Relaxed point defects in Sr2FeC2N2 (Ibam)

Each is one defect in a periodic cell, named by the atoms that it adds and removes. Nearby atoms may have rearranged, and its site needn't be the most stable one. Unless it was free, the lattice is the bulk crystal's, which may come from another functional.

C in place of one N atom (C21Fe10N19Sr20, charge -1), loosely relaxed in r2SCAN:
70
Lattice="-3.7812 -5.1891 -7.6394 -3.7812 5.1891 -7.6394 7.5624 0 -10.1858" pbc="T T T"
Fe -0.007 0.013 -24.184
C 1.187 -0.746 -22.918
Fe -0.009 -0.009 -21.644
C -1.207 -0.757 -20.376
C 1.179 0.742 -20.375
N 2.383 1.254 -20.383
Fe -0.014 -0.013 -19.104
Sr 1.169 -3.64 -17.816
Sr -2.605 -1.569 -17.828
N 2.381 -1.272 -17.835
C 1.178 -0.762 -17.829
C -1.199 0.735 -17.828
N -2.407 1.24 -17.825
Sr 2.538 1.562 -17.826
C 2.588 4.457 -17.823
Fe -0.009 -0.018 -16.554
C 2.58 -4.438 -15.275
N 1.371 -3.936 -15.264
Sr 2.608 -1.552 -15.287
N -2.406 -1.276 -15.284
C -1.198 -0.769 -15.28
C 1.181 0.733 -15.279
N -5.162 1.246 -15.28
N 2.385 1.247 -15.272
Sr 4.962 1.548 -15.262
Sr -2.588 1.551 -15.284
Sr 1.183 3.632 -15.278
Fe -0.005 -0.022 -14.012
N 2.411 -1.255 -12.751
N -1.374 -3.94 -12.72
Sr 1.177 -3.634 -12.73
Sr -2.599 -1.566 -12.739
Sr 4.973 -1.544 -12.727
N -5.166 -1.243 -12.728
C 1.197 -0.756 -12.731
C -1.199 0.733 -12.737
N -2.41 1.231 -12.749
N 5.147 1.257 -12.71
Sr 2.585 1.547 -12.728
Sr -4.965 1.558 -12.746
Sr -1.215 3.636 -12.737
N 1.365 3.928 -12.733
Fe 0 -0.005 -11.474
Sr -1.187 -3.635 -10.18
Sr -4.957 -1.549 -10.185
Sr 2.572 -1.547 -10.188
N -2.394 -1.264 -10.2
N 5.157 -1.23 -10.182
C -1.184 -0.756 -10.198
C 1.19 0.743 -10.181
N 2.403 1.253 -10.194
Sr -2.599 1.55 -10.209
N -1.38 3.941 -10.186
C -2.589 4.444 -10.185
Fe 0.036 -0.042 -8.924
C -2.591 -4.44 -7.64
Sr -2.595 -1.536 -7.639
N 2.43 -1.282 -7.646
C 1.205 -0.787 -7.638
C -1.203 0.74 -7.642
C -2.432 1.238 -7.636
Sr 2.579 1.52 -7.638
Sr -1.202 3.632 -7.636
Fe 0.037 -0.037 -6.357
N -2.389 -1.263 -5.08
C -1.18 -0.75 -5.077
C 1.192 0.745 -5.098
Fe -0.007 0.011 -3.803
C -1.201 0.762 -2.546
Fe -0.005 0.011 -1.273

C in place of one N atom (C21Fe10N19Sr20, charge +2, atomic moments summing to 1.3 μB), loosely relaxed in r2SCAN:
70
Lattice="-3.7812 -5.1891 -7.6394 -3.7812 5.1891 -7.6394 7.5624 0 -10.1858" pbc="T T T"
Fe 0.001 0.01 -24.18
C 1.197 -0.735 -22.91
Fe -0.002 -0.009 -21.638
C -1.191 -0.765 -20.367
C 1.186 0.742 -20.362
N 2.393 1.245 -20.367
Fe -0.001 -0.012 -19.098
Sr 1.198 -3.628 -17.795
Sr -2.598 -1.57 -17.825
N 2.403 -1.253 -17.821
C 1.192 -0.766 -17.83
C -1.2 0.73 -17.834
N -2.404 1.235 -17.817
Sr 2.539 1.55 -17.803
C 2.597 4.441 -17.798
Fe -0.01 -0.017 -16.566
C 2.59 -4.436 -15.267
N 1.381 -3.945 -15.26
Sr 2.563 -1.559 -15.276
N -2.404 -1.276 -15.283
C -1.197 -0.771 -15.298
C 1.168 0.75 -15.294
N -5.168 1.266 -15.283
N 2.367 1.261 -15.267
Sr -2.593 1.52 -15.281
Sr 1.201 3.642 -15.259
Sr 4.875 1.64 -15.158
Fe -0.011 -0.02 -14.038
C 1.187 -0.77 -12.78
C -1.192 0.739 -12.766
N -1.392 -3.981 -12.74
Sr 1.196 -3.658 -12.726
Sr -2.608 -1.553 -12.736
Sr 4.938 -1.583 -12.712
N 2.386 -1.271 -12.729
N -5.155 -1.229 -12.724
N 5.136 1.217 -12.674
N -2.393 1.251 -12.73
Sr -4.977 1.545 -12.725
Sr 2.567 1.551 -12.72
Sr -1.176 3.622 -12.716
N 1.381 3.926 -12.722
Fe 0.007 -0.017 -11.515
C -1.202 -0.779 -10.267
Sr -1.165 -3.643 -10.183
Sr -4.972 -1.555 -10.172
Sr 2.632 -1.604 -10.183
N -2.396 -1.264 -10.207
N 5.177 -1.252 -10.179
C 1.246 0.719 -10.246
N 2.433 1.22 -10.199
Sr -2.638 1.573 -10.208
N -1.38 3.934 -10.182
C -2.573 4.437 -10.169
Fe 0.047 -0.053 -9.026
C -1.202 0.771 -8.01
C 1.222 -0.762 -7.79
Sr 2.624 1.572 -7.65
C -2.592 -4.43 -7.62
Sr -2.625 -1.586 -7.644
N 2.396 -1.243 -7.61
Sr -1.179 3.684 -7.635
C -2.307 1.196 -7.489
Fe -0.113 0.098 -6.398
N -2.421 -1.236 -5.076
C 1.19 0.753 -4.995
C -1.251 -0.748 -4.915
Fe -0.018 -0.001 -3.79
C -1.225 0.738 -2.513
Fe 0.006 -0.001 -1.256

N in place of one Sr atom (C20Fe10N21Sr19, charge -1), loosely relaxed in r2SCAN:
70
Lattice="-3.7812 -5.1891 -7.6394 -3.7812 5.1891 -7.6394 7.5624 0 -10.1858" pbc="T T T"
Fe 0.001 -0.071 -24.176
C 1.209 -0.796 -22.898
Fe -0.003 -0.03 -21.651
C -1.219 -0.738 -20.383
C 1.178 0.73 -20.393
N 2.388 1.23 -20.411
Fe -0.076 0.062 -19.11
Sr 1.185 -3.712 -17.812
Sr -2.602 -1.529 -17.845
N 2.182 -1.346 -17.83
C 1.046 -0.756 -17.839
C -1.265 0.823 -17.837
N -2.481 1.316 -17.821
Sr 2.514 1.514 -17.84
C 2.585 4.391 -17.812
Fe -0.067 0.067 -16.562
Sr 2.737 -1.562 -15.419
C 2.605 -4.45 -15.286
N 1.406 -3.922 -15.274
N -2.406 -1.27 -15.309
C -1.208 -0.737 -15.293
C -6.318 0.629 -15.268
C 1.196 0.737 -15.299
N -5.084 0.984 -15.274
N 2.42 1.209 -15.293
Sr 4.972 1.537 -15.261
Sr -2.611 1.558 -15.286
Sr 1.254 3.612 -15.271
Fe -0.005 0.007 -14.032
Sr -5.054 1.63 -12.865
Sr -2.612 -1.539 -12.783
N 2.4 -1.24 -12.775
C 1.203 -0.726 -12.788
C -1.197 0.768 -12.773
N -2.402 1.274 -12.758
N -1.406 -3.924 -12.718
Sr 1.153 -3.607 -12.732
Sr 4.954 -1.584 -12.676
N -5.158 -1.312 -12.698
N 5.184 1.24 -12.717
Sr 2.614 1.565 -12.733
Sr -1.182 3.643 -12.733
N 1.355 3.935 -12.736
Fe 0.023 0.039 -11.493
N -2.392 -1.167 -10.325
C -1.187 -0.75 -10.318
Sr 2.588 -1.548 -10.201
N 5.138 -1.277 -10.157
N 2.39 1.244 -10.171
Sr -2.655 1.552 -10.22
N -1.369 3.892 -10.192
Sr -4.845 -1.555 -10.06
C 1.186 0.728 -10.137
C -2.558 4.419 -10.144
Sr -1.29 -3.513 -10.048
Fe -0.003 -0.149 -8.916
C -1.713 0.425 -7.655
N -2.536 1.42 -7.652
N 2.539 -1.179 -7.649
N -1.474 -0.813 -7.637
C 1.342 -0.726 -7.642
Sr 2.607 1.593 -7.636
Sr -1.15 3.546 -7.643
Fe 0.003 -0.158 -6.363
C 1.186 0.726 -5.128
N -2.37 -1.211 -4.954
C -1.167 -0.79 -4.965
Fe 0.037 -0.001 -3.787
C -1.175 0.728 -2.505
Fe 0 -0.068 -1.256

N in place of one Sr atom (C20Fe10N21Sr19, charge -3), loosely relaxed in r2SCAN:
70
Lattice="-3.7812 -5.1891 -7.6394 -3.7812 5.1891 -7.6394 7.5624 0 -10.1858" pbc="T T T"
Fe -0.005 -0.088 -24.168
C 1.213 -0.794 -22.894
Fe -0.006 -0.031 -21.647
C -1.232 -0.721 -20.382
C 1.177 0.74 -20.405
N 2.383 1.251 -20.426
Fe -0.074 0.073 -19.117
Sr 1.185 -3.704 -17.803
Sr -2.609 -1.538 -17.848
N 2.186 -1.344 -17.841
C 1.047 -0.749 -17.848
C -1.268 0.824 -17.844
N -2.484 1.32 -17.824
Sr 2.558 1.499 -17.844
C 2.57 4.382 -17.806
Fe -0.068 0.067 -16.575
Sr 2.742 -1.55 -15.416
C 2.592 -4.466 -15.285
N 1.39 -3.935 -15.265
N -2.398 -1.303 -15.319
C -1.208 -0.75 -15.301
C -6.299 0.561 -15.259
C 1.186 0.741 -15.311
N -5.059 0.892 -15.263
N 2.408 1.225 -15.307
Sr 4.965 1.516 -15.273
Sr -2.611 1.569 -15.287
Sr 1.187 3.605 -15.271
Fe -0.015 0.022 -14.051
Sr -5.061 1.694 -12.901
Sr -2.599 -1.533 -12.79
N 2.4 -1.231 -12.796
C 1.198 -0.704 -12.781
C -1.209 0.799 -12.78
N -2.425 1.292 -12.769
N -1.372 -3.887 -12.66
Sr 1.137 -3.579 -12.731
Sr 4.947 -1.562 -12.671
N -5.158 -1.313 -12.702
N 5.171 1.26 -12.693
Sr 2.618 1.579 -12.747
Sr -1.226 3.674 -12.729
N 1.342 3.951 -12.74
Fe 0.022 0.09 -11.526
N -2.399 -1.143 -10.352
C -1.192 -0.689 -10.344
Sr 2.547 -1.516 -10.195
C 1.204 0.78 -10.153
N 2.432 1.28 -10.204
Sr -2.647 1.546 -10.21
N -1.37 3.89 -10.173
C -2.556 4.434 -10.155
Sr -4.838 -1.55 -10.074
N 5.122 -1.288 -10.148
Sr -1.299 -3.444 -9.993
Fe 0.019 -0.104 -9
N 2.481 -1.204 -7.648
N -1.302 -0.959 -7.646
C 1.234 -0.783 -7.64
C -1.554 0.305 -7.642
N -2.503 1.235 -7.644
Sr 2.541 1.513 -7.629
Sr -1.141 3.428 -7.643
Fe 0.024 -0.112 -6.282
C 1.2 0.777 -5.103
N -2.381 -1.195 -4.925
C -1.174 -0.736 -4.938
Fe 0.031 0.042 -3.758
C -1.178 0.75 -2.494
Fe -0.008 -0.08 -1.241

N in place of one Sr atom (C20Fe10N21Sr19, charge -5), loosely relaxed in r2SCAN:
70
Lattice="-3.7812 -5.1891 -7.6394 -3.7812 5.1891 -7.6394 7.5624 0 -10.1858" pbc="T T T"
Fe 0.012 -0.206 -24.056
Fe 0.049 -0.021 -21.596
C -1.196 -0.677 -20.353
C 1.245 0.703 -20.353
N 2.464 1.184 -20.33
Fe -0.079 0.149 -19.064
Sr 1.496 -3.729 -17.826
Sr -2.587 -1.491 -17.807
N 2.176 -1.198 -17.758
C 1.036 -0.623 -17.785
C -1.295 0.899 -17.805
N -2.517 1.386 -17.781
Sr 2.647 1.583 -17.803
C 2.61 4.381 -17.794
Fe -0.084 0.169 -16.522
Sr 2.725 -1.563 -15.383
C 2.631 -4.463 -15.297
N -2.423 -1.205 -15.28
C -1.226 -0.661 -15.266
C 1.218 0.779 -15.271
N 2.452 1.227 -15.272
Sr -2.692 1.64 -15.264
Sr 1.224 3.648 -15.293
N 1.403 -3.954 -15.215
N -5.122 1.099 -15.167
Fe 0.011 0.052 -14.012
Sr -2.561 -1.522 -12.761
N 2.432 -1.223 -12.78
C 1.235 -0.678 -12.764
C -1.166 0.82 -12.751
N 5.164 1.202 -12.791
Sr -5.051 1.586 -12.771
N -1.37 -3.88 -12.714
Sr 1.154 -3.57 -12.683
Sr 4.946 -1.652 -12.702
C -6.26 -0.846 -12.685
N -2.384 1.309 -12.737
Sr 2.677 1.625 -12.721
Sr -1.156 3.69 -12.739
N 1.375 3.981 -12.715
N -5.049 -1.34 -12.555
Fe 0.093 0.134 -11.488
N -2.286 -1.102 -10.3
Sr 2.62 -1.485 -10.186
N 5.14 -1.303 -10.182
C -1.096 -0.627 -10.221
C 1.288 0.855 -10.19
N 2.514 1.346 -10.196
Sr -2.571 1.595 -10.191
N -1.293 3.918 -10.22
C -2.527 4.384 -10.205
Sr -1.432 -3.519 -9.979
Sr -4.671 -1.645 -9.909
Fe 0.078 0.09 -8.947
N -3.523 -3.473 -8.378
N 2.463 -1.19 -7.656
C 1.236 -0.691 -7.667
C -1.205 0.741 -7.663
N -2.352 1.326 -7.659
Sr 2.664 1.592 -7.661
C -2.717 -4.223 -7.601
Sr -1.288 3.756 -7.598
Fe 0.032 0.01 -6.404
N -2.372 -1.246 -5.083
C -1.179 -0.762 -5.148
C 1.201 0.774 -5.109
Sr -2.52 1.556 -5.115
Fe 0.036 -0.06 -3.896
C -1.236 0.605 -2.634
Fe -0.068 -0.137 -1.409

N in place of one Sr atom (C20Fe10N21Sr19, charge -2, atomic moments summing to 1.2 μB), loosely relaxed in r2SCAN:
70
Lattice="-3.7812 -5.1891 -7.6394 -3.7812 5.1891 -7.6394 7.5624 0 -10.1858" pbc="T T T"
Fe 0.001 -0.065 -24.177
C 1.211 -0.785 -22.9
Fe -0.001 -0.03 -21.649
C -1.221 -0.732 -20.384
C 1.177 0.738 -20.398
N 2.384 1.245 -20.419
Fe -0.074 0.067 -19.115
Sr 1.194 -3.704 -17.805
Sr -2.607 -1.541 -17.844
N 2.186 -1.343 -17.84
C 1.046 -0.754 -17.846
C -1.264 0.821 -17.841
N -2.478 1.316 -17.823
Sr 2.512 1.519 -17.835
C 2.582 4.394 -17.812
Fe -0.065 0.06 -16.568
Sr 2.724 -1.559 -15.414
C 2.607 -4.451 -15.284
N 1.404 -3.926 -15.266
N -2.402 -1.284 -15.309
C -1.205 -0.744 -15.293
C -6.308 0.605 -15.27
C 1.186 0.734 -15.298
N -5.07 0.95 -15.272
N 2.408 1.216 -15.293
Sr 4.968 1.542 -15.25
Sr -2.599 1.564 -15.294
Sr 1.24 3.606 -15.28
Fe -0.012 0.008 -14.031
Sr -5.066 1.671 -12.881
Sr -2.611 -1.544 -12.782
N 2.405 -1.24 -12.788
C 1.204 -0.722 -12.773
C -1.203 0.786 -12.767
N -2.415 1.283 -12.764
N -1.378 -3.915 -12.691
Sr 1.156 -3.597 -12.728
Sr 4.956 -1.571 -12.682
N -5.159 -1.305 -12.702
N 5.178 1.248 -12.697
Sr 2.617 1.568 -12.732
Sr -1.188 3.653 -12.724
N 1.354 3.937 -12.737
Fe 0.022 0.057 -11.502
N -2.404 -1.154 -10.343
C -1.196 -0.723 -10.341
Sr 2.578 -1.54 -10.191
N 5.134 -1.276 -10.16
C 1.2 0.746 -10.16
N 2.42 1.252 -10.188
Sr -2.654 1.557 -10.229
N -1.368 3.892 -10.183
C -2.557 4.429 -10.163
Sr -4.851 -1.556 -10.078
Sr -1.291 -3.477 -10.027
Fe 0.008 -0.141 -8.946
N 2.528 -1.198 -7.647
N -1.429 -0.884 -7.647
C 1.316 -0.757 -7.631
C -1.688 0.358 -7.639
N -2.54 1.338 -7.643
Sr 2.586 1.558 -7.635
Sr -1.161 3.496 -7.641
Fe 0.016 -0.149 -6.339
C 1.201 0.744 -5.105
N -2.386 -1.197 -4.941
C -1.178 -0.762 -4.943
Fe 0.029 0.022 -3.786
C -1.172 0.743 -2.505
Fe -0.001 -0.075 -1.254

N in place of one Sr atom (C20Fe10N21Sr19, charge -4, atomic moments summing to 1.1 μB), loosely relaxed in r2SCAN:
70
Lattice="-3.7812 -5.1891 -7.6394 -3.7812 5.1891 -7.6394 7.5624 0 -10.1858" pbc="T T T"
Fe 0.021 -0.159 -24.113
C 1.278 -0.826 -22.869
Fe 0.035 -0.019 -21.614
C -1.205 -0.683 -20.358
C 1.239 0.701 -20.355
N 2.455 1.187 -20.34
Fe -0.076 0.129 -19.078
Sr 1.439 -3.725 -17.813
Sr -2.593 -1.494 -17.811
N 2.165 -1.235 -17.761
C 1.027 -0.655 -17.795
C -1.284 0.891 -17.812
N -2.503 1.381 -17.79
Sr 2.635 1.529 -17.807
N 1.375 3.849 -17.836
C 2.618 4.331 -17.806
Fe -0.08 0.15 -16.53
Sr 2.718 -1.564 -15.383
C 2.63 -4.46 -15.292
N -2.416 -1.214 -15.281
C -1.219 -0.672 -15.265
C 1.212 0.778 -15.274
N 2.444 1.235 -15.276
Sr -2.655 1.634 -15.263
Sr 5.032 1.556 -15.291
Sr 1.215 3.644 -15.292
N 1.403 -3.954 -15.232
N -5.073 1.091 -15.164
Fe 0.014 0.042 -14.012
Sr -2.563 -1.513 -12.754
N 2.433 -1.227 -12.776
C 1.237 -0.684 -12.762
C -1.156 0.825 -12.75
N 5.154 1.196 -12.77
Sr -5.02 1.599 -12.769
N -1.377 -3.878 -12.706
Sr 1.152 -3.573 -12.696
Sr 4.94 -1.654 -12.715
N -2.371 1.317 -12.728
Sr 2.655 1.624 -12.724
Sr -1.166 3.698 -12.728
N 1.366 3.985 -12.721
N -5.075 -1.316 -12.578
Fe 0.096 0.129 -11.486
N -2.287 -1.094 -10.3
Sr 2.611 -1.492 -10.184
C -1.098 -0.622 -10.218
C 1.288 0.855 -10.189
N 2.516 1.338 -10.194
Sr -2.574 1.591 -10.183
N -1.328 3.938 -10.188
C -2.555 4.409 -10.216
Sr -1.4 -3.505 -9.983
Sr -4.664 -1.656 -9.915
Fe 0.075 0.093 -8.943
N -3.459 -3.452 -8.387
N 2.453 -1.19 -7.65
C 1.229 -0.692 -7.661
C -1.204 0.744 -7.658
Sr 2.653 1.591 -7.653
C -2.661 -4.2 -7.591
N -2.351 1.329 -7.648
Sr -1.246 3.74 -7.591
Fe 0.029 0.015 -6.393
N -2.374 -1.244 -5.084
C -1.184 -0.758 -5.146
C 1.194 0.786 -5.1
Fe 0.021 -0.047 -3.882
C -1.238 0.625 -2.633
Fe -0.066 -0.082 -1.361

N in place of one Fe atom (C20Fe9N21Sr20, charge +1), loosely relaxed in r2SCAN:
70
Lattice="-3.7812 -5.1891 -7.6394 -3.7812 5.1891 -7.6394 7.5624 0 -10.1858" pbc="T T T"
C 1.188 -0.782 -22.438
Fe -0.013 0.007 -21.429
N 2.435 1.22 -20.265
C -1.267 -0.742 -20.248
C 1.23 0.741 -20.24
Fe -0.012 -0.028 -18.961
C 2.634 4.239 -18.152
Sr 1.292 -3.762 -17.861
Sr -2.612 -1.568 -17.762
N 2.356 -1.32 -17.777
N -2.367 1.288 -17.77
Sr 2.541 1.478 -17.763
C 1.152 -0.809 -17.71
C -1.184 0.74 -17.717
Fe -0.023 -0.034 -16.452
N 1.521 -3.919 -15.29
Sr 4.934 1.529 -15.293
Sr 2.588 -1.491 -15.235
N -2.473 -1.209 -15.226
C -1.255 -0.731 -15.205
C 1.154 0.756 -15.21
N 2.365 1.262 -15.225
Sr -2.585 1.602 -15.229
Sr 1.285 3.673 -15.229
C 2.579 -4.379 -14.804
Fe -0.038 0.009 -13.948
N -1.374 -3.874 -12.763
N -5.316 -1.221 -12.754
N 5.084 1.232 -12.8
Sr -1.201 3.619 -12.751
Sr 4.95 -1.565 -12.741
Sr -2.632 -1.529 -12.728
N 2.389 -1.236 -12.708
C 1.184 -0.723 -12.695
C -1.24 0.758 -12.683
N -2.458 1.238 -12.675
Sr -5.042 1.532 -12.656
Sr 2.577 1.589 -12.699
Sr 1.153 -3.57 -12.646
N 1.305 3.982 -12.625
Fe -0.005 0.028 -11.444
C -2.508 4.566 -10.353
N -1.344 4.009 -10.268
Sr -1.115 -3.514 -10.225
Sr 2.641 -1.528 -10.154
N -2.403 -1.201 -10.18
C -1.196 -0.696 -10.177
C 1.226 0.749 -10.189
N 2.438 1.241 -10.18
Sr -4.905 -1.623 -10.089
N 5.177 -1.188 -10.123
Sr -2.627 1.635 -10.109
Fe 0.043 -0.006 -8.928
C -2.569 -4.251 -8.078
N -3.817 3.6 -8.096
C 1.266 -0.74 -7.665
C -1.143 0.717 -7.659
Sr 2.6 1.602 -7.661
Sr -1.365 3.701 -7.688
N -1.475 -3.869 -7.583
Sr -2.59 -1.484 -7.634
N 2.486 -1.214 -7.648
N -2.358 1.156 -7.61
Fe 0.05 -0.024 -6.42
C -1.165 -0.753 -5.158
C 1.216 0.779 -5.173
N -2.374 -1.27 -5.098
Fe 0 0.064 -3.94
C -1.255 0.783 -2.648
Fe 0.072 0.139 -1.487

N in place of one Fe atom (C20Fe9N21Sr20, charge +3), loosely relaxed in r2SCAN:
70
Lattice="-3.7812 -5.1891 -7.6394 -3.7812 5.1891 -7.6394 7.5624 0 -10.1858" pbc="T T T"
C 1.216 -0.775 -22.445
Fe 0.008 0.003 -21.431
C -1.245 -0.748 -20.256
C 1.243 0.758 -20.251
N 2.441 1.264 -20.261
Fe 0.008 -0.019 -18.969
C 2.497 4.063 -17.926
Sr 1.168 -3.648 -17.8
Sr -2.579 -1.548 -17.762
N 2.37 -1.322 -17.782
N -2.364 1.275 -17.781
Sr 2.59 1.391 -17.76
C 1.155 -0.811 -17.719
C -1.174 0.746 -17.728
Fe -0.007 -0.025 -16.462
N 1.533 -3.956 -15.302
Sr 4.929 1.544 -15.263
Sr 2.583 -1.498 -15.238
N -2.46 -1.208 -15.23
C -1.241 -0.734 -15.216
C 1.169 0.763 -15.216
N 2.377 1.277 -15.229
Sr -2.554 1.594 -15.232
Sr 1.248 3.657 -15.191
C 2.593 -4.41 -14.824
Fe -0.027 0.016 -13.963
N -1.379 -3.895 -12.772
Sr 4.913 -1.582 -12.761
Sr 1.163 -3.582 -12.661
Sr -2.605 -1.516 -12.729
N -5.285 -1.216 -12.745
N 2.387 -1.227 -12.711
C 1.183 -0.719 -12.703
C -1.225 0.765 -12.701
N -2.439 1.248 -12.69
N 5.2 1.216 -12.705
Sr -5.018 1.542 -12.65
Sr 2.58 1.58 -12.698
Sr -1.178 3.619 -12.74
N 1.326 3.978 -12.624
Fe 0.001 0.045 -11.448
C -2.488 4.538 -10.441
Sr -1.083 -3.493 -10.272
Sr 2.527 -1.531 -10.158
N -2.39 -1.198 -10.18
C -1.189 -0.686 -10.188
C 1.22 0.781 -10.194
N 2.435 1.257 -10.18
N -1.351 4.018 -10.202
Sr -4.883 -1.594 -10.095
N 5.039 -1.141 -10.145
Sr -2.6 1.614 -10.149
Fe 0.027 0.035 -8.938
C -2.498 -4.23 -8.124
N -3.855 3.83 -7.832
C 1.237 -0.722 -7.676
C -1.152 0.767 -7.671
N -1.44 -3.874 -7.6
Sr -2.583 -1.439 -7.636
N 2.447 -1.208 -7.633
N -2.367 1.227 -7.602
Sr 2.584 1.605 -7.648
Sr -1.267 3.652 -7.636
Fe 0.023 0 -6.437
C -1.187 -0.757 -5.179
C 1.213 0.775 -5.195
N -2.394 -1.257 -5.109
Fe 0.01 0.012 -3.971
C -1.183 0.757 -2.723
Fe 0.151 0.115 -1.542

N in place of one Fe atom (C20Fe9N21Sr20, charge -1), loosely relaxed in r2SCAN:
70
Lattice="-3.7812 -5.1891 -7.6394 -3.7812 5.1891 -7.6394 7.5624 0 -10.1858" pbc="T T T"
N -0.577 0.135 -24.203
C 1.226 -0.889 -22.429
Fe 0.044 -0.122 -21.427
C -1.255 -0.78 -20.288
C 1.235 0.743 -20.288
N 2.461 1.223 -20.297
Fe 0 0.015 -18.979
Sr 1.228 -3.627 -17.867
Sr -2.606 -1.586 -17.768
N 2.412 -1.24 -17.767
C 1.197 -0.739 -17.756
C -1.198 0.752 -17.755
N -2.386 1.3 -17.783
Sr 2.58 1.586 -17.806
Fe -0.018 -0.024 -16.484
C 2.703 -4.672 -15.322
N 1.493 -4.014 -15.272
N -2.467 -1.222 -15.252
N 2.393 1.22 -15.268
Sr 4.961 1.463 -15.295
Sr -2.598 1.586 -15.255
Sr 2.588 -1.615 -15.243
C -1.244 -0.747 -15.242
C 1.187 0.711 -15.243
Sr 1.239 3.62 -15.219
Fe -0.014 -0.033 -13.974
N -1.385 -3.944 -12.805
Sr -2.633 -1.595 -12.769
N -5.264 -1.33 -12.752
N 5.087 1.227 -12.819
Sr -1.205 3.6 -12.755
Sr 1.226 -3.658 -12.742
Sr 5.015 -1.552 -12.704
N 2.425 -1.253 -12.713
C 1.212 -0.759 -12.721
C -1.237 0.705 -12.729
N -2.459 1.181 -12.735
Sr -5.163 1.427 -12.699
Sr 2.595 1.57 -12.74
N 1.31 3.926 -12.616
Fe 0.005 -0.007 -11.469
Sr -1.119 -3.591 -10.311
N -1.318 3.956 -10.278
C -2.54 4.444 -10.276
Sr 2.716 -1.539 -10.176
N -2.392 -1.243 -10.215
C -1.188 -0.73 -10.206
C 1.218 0.725 -10.213
N 2.429 1.222 -10.204
Sr -2.597 1.577 -10.224
Sr -4.914 -1.62 -10.084
N 5.367 -1.165 -10.139
C 6.544 -0.444 -10.103
Fe 0.012 0.016 -8.946
C -2.497 -4.304 -8.153
Sr -2.572 -1.488 -7.663
N 2.424 -1.237 -7.667
C 1.213 -0.731 -7.681
C -1.183 0.789 -7.686
N -2.394 1.311 -7.671
Sr 2.687 1.555 -7.674
Sr -1.35 3.735 -7.699
N -1.422 -3.872 -7.646
Fe -0.007 -0.007 -6.443
C -1.186 -0.806 -5.163
C 1.19 0.722 -5.164
N -2.391 -1.342 -5.122
Fe -0.005 -0.027 -3.944
C -1.25 0.764 -2.616
Fe 0.081 0.138 -1.498

N in place of one C atom (C19Fe10N21Sr20, charge +1), loosely relaxed in r2SCAN:
70
Lattice="-3.7812 -5.1891 -7.6394 -3.7812 5.1891 -7.6394 7.5624 0 -10.1858" pbc="T T T"
Fe 0.031 0.036 -24.198
C 1.2 -0.742 -22.893
Fe 0.005 0.001 -21.649
C -1.185 -0.747 -20.365
C 1.189 0.747 -20.364
N 2.394 1.253 -20.376
Fe 0.003 -0.001 -19.095
Sr 1.151 -3.614 -17.826
Sr -2.589 -1.555 -17.826
N 2.407 -1.259 -17.833
C 1.2 -0.752 -17.822
C -1.189 0.748 -17.825
N -2.396 1.25 -17.826
Sr 2.6 1.536 -17.828
C 2.589 4.466 -17.824
Fe 0.003 -0.002 -16.556
C 2.59 -4.442 -15.272
N 1.388 -3.945 -15.287
Sr 2.585 -1.541 -15.276
N -2.395 -1.253 -15.282
C -1.188 -0.749 -15.279
C 1.19 0.749 -15.28
N -5.163 1.219 -15.278
N 2.398 1.255 -15.283
Sr -2.602 1.54 -15.277
Sr 4.966 1.549 -15.275
Sr 1.178 3.624 -15.275
Fe 0.001 0 -14.007
N -1.385 -3.944 -12.729
Sr 1.188 -3.635 -12.739
Sr -2.586 -1.552 -12.735
Sr 4.955 -1.562 -12.732
N -5.162 -1.237 -12.749
N 2.399 -1.249 -12.735
C 1.19 -0.75 -12.73
C -1.187 0.745 -12.732
N -2.394 1.249 -12.726
N 5.173 1.247 -12.714
Sr 2.586 1.549 -12.736
Sr -4.944 1.564 -12.721
Sr -1.189 3.629 -12.734
N 1.391 3.941 -12.74
Fe 0 -0.007 -11.455
Sr -1.167 -3.627 -10.194
Sr 2.582 -1.551 -10.187
Sr -4.968 -1.547 -10.19
N -2.402 -1.263 -10.181
N 5.184 -1.233 -10.185
C -1.194 -0.757 -10.185
C 1.185 0.749 -10.185
N 2.392 1.253 -10.183
Sr -2.584 1.542 -10.179
N -1.385 3.952 -10.183
C -2.586 4.447 -10.215
Fe -0.008 -0.001 -8.915
N -2.602 -4.466 -7.639
Sr -2.581 -1.585 -7.642
N 2.39 -1.255 -7.643
C 1.183 -0.756 -7.642
C -1.194 0.747 -7.64
N -2.398 1.259 -7.628
Sr 2.581 1.55 -7.637
Sr -1.178 3.655 -7.643
Fe -0.004 -0.005 -6.363
N -2.4 -1.259 -5.088
C -1.195 -0.754 -5.098
C 1.192 0.743 -5.104
Fe -0.002 -0.001 -3.822
C -1.189 0.746 -2.556
Fe 0.033 0.034 -1.266
